Relaxed surfaces of In2Ga13RhO24 (P1)

Miller indices refer to the conventional cell with roughly a = 7.6 Å, b = 7.7 Å, c = 8.5 Å, alpha = 72.2°, beta = 75.5°, gamma = 67.1°. A slab's termination, or an adsorbate's site, needn't be the most stable one. Unless it was free, the lattice is the bulk crystal's, which may come from another functional.

A (110) slab (26 Ga, 4 In, 48 O and 2 Rh atoms), relaxed in r2SCAN with the first 32 atoms held:
80
Lattice="8.524 0 0 0.4839 8.508 0 0 0 24.6863" pbc="T T F"
Ga 2.295 4.289 10.36
Ga 4.619 6.459 10.397
Ga 6.293 0.074 10.487
Ga 8.607 2.229 10.465
Ga 3.268 1.101 11.224
Ga 5.509 3.215 11.213
Ga 7.735 5.298 11.244
In 1.516 7.438 11.201
O 5.206 1.29 11.32
O 3.436 3.156 11.32
O 7.442 3.396 11.263
O 1.149 5.354 11.331
O 3.601 7.689 11.292
O 5.662 5.28 11.4
O 7.829 7.359 11.442
O 1.21 1.133 11.455
O 5.443 3.419 13.232
O 3.059 1.162 13.253
O 7.565 5.474 13.292
O 7.601 1.042 13.379
O 1.153 3.132 13.433
O 3.569 5.431 13.399
Ga 5.509 5.465 13.448
O 5.778 7.369 13.393
O 1.345 7.668 13.382
Ga 1.003 1.207 13.491
In 3.248 3.343 13.498
Rh 7.796 7.529 13.466
Ga 4.187 0.05 14.237
Ga 6.486 2.221 14.231
Ga 8.653 4.35 14.33
Ga 2.438 6.505 14.366
O 1.076 1.329 7.191
O 7.629 7.52 7.193
O 5.35 0.958 7.292
O 7.761 3.235 7.286
O 3.163 3.365 7.333
O 1.402 5.186 7.287
O 5.486 5.557 7.343
O 3.767 7.416 7.288
In 7.478 1.118 7.433
Rh 3.452 5.385 7.442
Ga 1.203 3.259 7.519
Ga 5.699 7.506 7.539
Ga 2.126 0.095 8.125
Ga 8.802 6.405 8.126
Ga 4.304 2.194 8.22
Ga 6.595 4.35 8.226
O 1.405 7.545 9.054
O 5.459 3.26 9.224
O 3.179 1.138 9.259
O 7.707 5.417 9.272
O 1.197 3.208 9.405
O 3.427 5.417 9.413
O 5.755 7.503 9.43
O 7.517 1.068 9.55
O 5.261 1.219 15.16
O 7.506 3.313 15.298
O 1.279 5.42 15.265
O 3.537 7.598 15.315
O 1.074 1.169 15.483
O 5.549 5.393 15.46
O 7.757 7.598 15.544
O 3.339 3.255 15.657
Ga 8.466 0.122 16.526
Ga 6.65 6.464 16.515
Ga 2.13 2.218 16.609
Ga 4.448 4.403 16.6
Ga 7.583 3.343 17.192
Ga 1.272 5.434 17.167
Ga 3.493 7.53 17.206
In 5.299 1.18 17.28
O 1.018 3.478 17.423
O 7.833 5.304 17.384
O 3.247 5.58 17.414
O 1.518 7.383 17.391
O 3.162 0.961 17.534
O 7.436 1.38 17.452
O 5.64 3.3 17.527
O 5.462 7.563 17.455
